Relaxed structures: YHOSe

Films of YHOSe were cut with (010), (100) or (110) faces. Each has the bulk's composition, and bare surfaces. Indices refer to the conventional cell of the ordered crystal (P21/m). The in-plane lattice was held at the bulk's, and all atoms relaxed.

YHOSe (P21/m), relaxed in r2SCAN+D3(BJ):
{"group": "P2_1/m", "cell": {"a": 5.688, "b": 3.985, "c": 6.4, "beta": 114.35}, "sites": [["H", "2e", 0.3444, 0.25, 0.1037], ["O", "2e", 0.1697, 0.25, 0.0951], ["Se", "2e", 0.3148, 0.25, 0.6491], ["Y", "2e", 0.1476, 0.75, 0.28]]}

The (010) surface of YHOSe (P21/m), 11.8 Å film, relaxed in HSE06:
24
Lattice="6.459 0.0181 0 -2.363 5.1853 0 0 0 22.8741" pbc="T T F"
H 0.629 0.963 5.688
Se 3.296 1.664 6.233
O 0.248 0.44 6.397
Y 2.61 4.389 6.654
Y 1.411 0.752 8.314
H 4.184 3.399 8.507
Se 0.622 3.561 8.456
O 3.822 4.3 8.534
O 0.203 0.88 10.417
Se 3.407 1.627 10.376
H -0.139 1.785 10.409
Y 2.625 4.445 10.519
Y 1.471 0.758 12.355
H 4.235 3.418 12.465
Se 0.689 3.577 12.498
O 3.893 4.324 12.457
O 0.274 0.903 14.34
Se 3.474 1.643 14.418
H -0.088 1.804 14.367
Y 2.685 4.452 14.56
Y 1.486 0.815 16.22
O 3.848 4.764 16.477
Se 0.8 3.539 16.641
H 3.467 4.241 17.186

The (010) surface of YHOSe (P21/m), 11.8 Å film, relaxed in PBEsol:
24
Lattice="6.3922 0 0 -2.3531 5.147 0 0 0 22.8741" pbc="T T F"
H 0.722 0.964 5.752
Se 3.257 1.65 6.293
O 0.256 0.443 6.434
Y 2.562 4.351 6.696
Y 1.393 0.736 8.362
H 4.108 3.313 8.538
Se 0.586 3.519 8.499
O 3.768 4.243 8.566
O 0.193 0.889 10.428
Se 3.388 1.622 10.384
H -0.132 1.82 10.425
Y 2.573 4.409 10.529
Y 1.466 0.738 12.346
H 4.171 3.327 12.449
O 3.846 4.258 12.446
Se 0.651 3.525 12.49
O 0.271 0.904 14.308
H -0.068 1.834 14.337
Se 3.453 1.628 14.375
Y 2.646 4.411 14.512
Y 1.477 0.796 16.178
O 3.783 4.704 16.44
Se 0.782 3.497 16.581
H 3.317 4.183 17.122

The (010) surface of YHOSe (P21/m), 11.8 Å film, relaxed in r2SCAN:
24
Lattice="6.441 0.0132 0 -2.3604 5.1949 0 0 0 22.8741" pbc="T T F"
H 0.639 0.973 5.677
Se 3.316 1.676 6.235
O 0.267 0.437 6.385
Y 2.598 4.397 6.64
Y 1.416 0.757 8.313
Se 0.603 3.557 8.441
H 4.182 3.411 8.488
O 3.808 4.31 8.527
O 0.208 0.88 10.414
Se 3.416 1.635 10.38
H -0.146 1.784 10.409
Y 2.611 4.447 10.514
Y 1.47 0.761 12.361
H 4.226 3.424 12.465
Se 0.664 3.573 12.494
O 3.872 4.329 12.46
O 0.272 0.898 14.347
Se 3.478 1.651 14.433
H -0.101 1.797 14.386
Y 2.665 4.451 14.561
Y 1.482 0.811 16.235
O 3.813 4.771 16.49
Se 0.765 3.533 16.639
H 3.442 4.235 17.197

The (010) surface of YHOSe (P21/m), 11.8 Å film, relaxed in r2SCAN+D3(BJ):
24
Lattice="6.3994 0.0067 0 -2.3503 5.18 0 0 0 22.8741" pbc="T T F"
H 0.642 0.985 5.691
Se 3.303 1.676 6.25
O 0.27 0.443 6.393
Y 2.57 4.387 6.648
Y 1.407 0.76 8.327
H 4.156 3.397 8.489
Se 0.582 3.543 8.455
O 3.777 4.294 8.533
O 0.205 0.881 10.418
Se 3.405 1.633 10.384
H -0.157 1.782 10.416
Y 2.585 4.427 10.516
Y 1.464 0.76 12.358
H 4.206 3.404 12.458
Se 0.644 3.554 12.49
O 3.844 4.306 12.456
O 0.272 0.893 14.341
Se 3.467 1.643 14.419
H -0.107 1.789 14.385
Y 2.642 4.426 14.547
Y 1.479 0.799 16.226
O 3.779 4.744 16.481
Se 0.746 3.511 16.624
H 3.407 4.201 17.183

The (100) surface of YHOSe (P21/m), 10.3 Å film, relaxed in r2SCAN+D3(BJ):
16
Lattice="3.9853 0 0 0 6.3994 0 0 0 21.7882" pbc="T T F"
H 2.989 4.463 6.509
Se 2.989 0.712 6.67
O 2.989 3.865 7.273
Y 0.996 2.495 7.621
Y 2.989 5.524 8.99
O 0.996 4.266 9.128
Se 0.996 1.059 9.987
H 0.996 3.97 10.055
H 2.989 1.762 11.733
Se 2.989 4.673 11.801
O 2.989 1.465 12.66
Y 0.996 0.208 12.798
Y 2.989 3.237 14.167
O 0.996 1.867 14.515
Se 0.996 5.019 15.118
H 0.996 1.269 15.279

The (110) surface of YHOSe (P21/m), 12.5 Å film, relaxed in HSE06:
32
Lattice="6.459 0.0144 0 -2.363 6.548 0 0 0 24.8772" pbc="T T F"
Y 2.456 5.437 6.937
H 0.369 0.849 7.262
O -2.149 6.441 7.287
Se 0.61 3.478 7.389
H 4.134 3.242 7.522
Se 3.315 0.82 7.838
O 3.805 4.012 8.011
Y -0.94 5.357 8.883
Y 2.565 2.893 9.674
H 4.206 0.905 10.55
O 4.282 4.22 10.602
Se 0.644 0.995 10.674
Se 1.03 4.836 11.025
O 3.86 1.607 11.121
H 3.962 4.959 11.141
Y -0.926 2.914 12.091
Y 2.638 0.481 12.787
H 1.846 4.999 13.737
O 4.311 1.803 13.756
Se -1.682 5.107 13.853
Se 1.068 2.401 14.203
H 3.964 2.505 14.327
O 1.525 5.738 14.275
Y 5.605 0.517 15.204
Y 0.288 4.586 15.994
O 2.003 5.946 16.866
Se 4.855 2.589 17.039
H 4.037 0.168 17.355
Se -1.262 6.466 17.488
H 1.343 2.547 17.615
O 1.497 3.502 17.59
Y 3.351 4.521 17.94

The (110) surface of YHOSe (P21/m), 12.5 Å film, relaxed in PBEsol:
32
Lattice="6.3922 0 0 -2.3531 6.4878 0 0 0 24.8772" pbc="T T F"
Y 2.428 5.346 6.972
H 0.331 0.892 7.391
O -2.148 6.4 7.371
Se 0.597 3.386 7.462
H 4.057 3.097 7.582
Se 3.295 0.793 7.886
O 3.775 3.932 8.034
Y -0.94 5.284 8.92
Y 2.525 2.857 9.713
H 4.156 0.842 10.536
O 4.223 4.177 10.629
Se 0.619 0.961 10.692
Se 1.026 4.797 11.047
O 3.825 1.564 11.123
H 3.922 4.939 11.178
Y -0.917 2.88 12.089
Y 2.603 0.478 12.788
H 1.803 4.906 13.699
O 4.253 1.794 13.754
Se -1.693 5.049 13.83
Se 1.067 2.397 14.185
O 1.502 5.669 14.249
H 3.923 2.516 14.341
Y 5.553 0.5 15.164
Y 0.273 4.561 15.958
O 1.95 5.913 16.844
Se 4.783 2.564 16.991
H 4.022 0.261 17.295
Se -1.264 6.459 17.415
H 1.355 2.465 17.487
O 1.481 3.445 17.506
Y 3.297 4.5 17.906

The (110) surface of YHOSe (P21/m), 12.5 Å film, relaxed in r2SCAN:
32
Lattice="6.441 0.0105 0 -2.3604 6.5608 0 0 0 24.8772" pbc="T T F"
Y 2.459 5.439 6.907
H 0.375 0.857 7.26
O -2.126 6.457 7.274
Se 0.603 3.481 7.381
H 4.144 3.248 7.517
Se 3.342 0.818 7.845
O 3.802 4.019 8.002
Y -0.931 5.371 8.884
Y 2.556 2.897 9.664
H 4.205 0.91 10.548
O 4.274 4.225 10.597
Se 0.625 0.994 10.661
Se 1.044 4.848 11.031
O 3.847 1.61 11.12
H 3.942 4.962 11.136
Y -0.92 2.922 12.094
Y 2.625 0.478 12.783
H 1.843 5.01 13.741
O 4.299 1.801 13.757
Se -1.7 5.113 13.846
Se 1.079 2.406 14.216
H 3.94 2.501 14.33
O 1.511 5.746 14.28
Y 5.589 0.514 15.214
Y 0.275 4.59 15.993
O 1.983 5.953 16.875
Se 4.804 2.593 17.032
H 4.001 0.163 17.36
Se -1.259 6.48 17.497
H 1.329 2.543 17.617
O 1.47 3.504 17.603
Y 3.326 4.532 17.971

The (110) surface of YHOSe (P21/m), 12.5 Å film, relaxed in r2SCAN+D3(BJ):
32
Lattice="6.3994 0.0053 0 -2.3503 6.5356 0 0 0 24.8772" pbc="T T F"
Y 2.46 5.404 6.902
H 0.397 0.858 7.262
O -2.088 6.432 7.27
Se 0.602 3.45 7.39
H 4.149 3.224 7.535
Se 3.358 0.804 7.873
O 3.79 3.994 8.01
Y -0.913 5.351 8.899
Y 2.541 2.881 9.669
H 4.187 0.899 10.549
O 4.248 4.208 10.603
Se 0.612 0.986 10.66
Se 1.05 4.827 11.045
O 3.824 1.596 11.123
H 3.91 4.942 11.143
Y -0.912 2.912 12.098
Y 2.603 0.473 12.779
H 1.83 4.984 13.735
O 4.266 1.795 13.755
Se -1.709 5.094 13.832
Se 1.078 2.399 14.217
H 3.903 2.491 14.328
O 1.492 5.718 14.275
Y 5.549 0.509 15.209
Y 0.254 4.57 15.978
O 1.949 5.932 16.867
Se 4.732 2.586 17.004
H 3.942 0.166 17.342
Se -1.262 6.471 17.487
H 1.294 2.527 17.615
O 1.429 3.489 17.607
Y 3.28 4.521 17.975
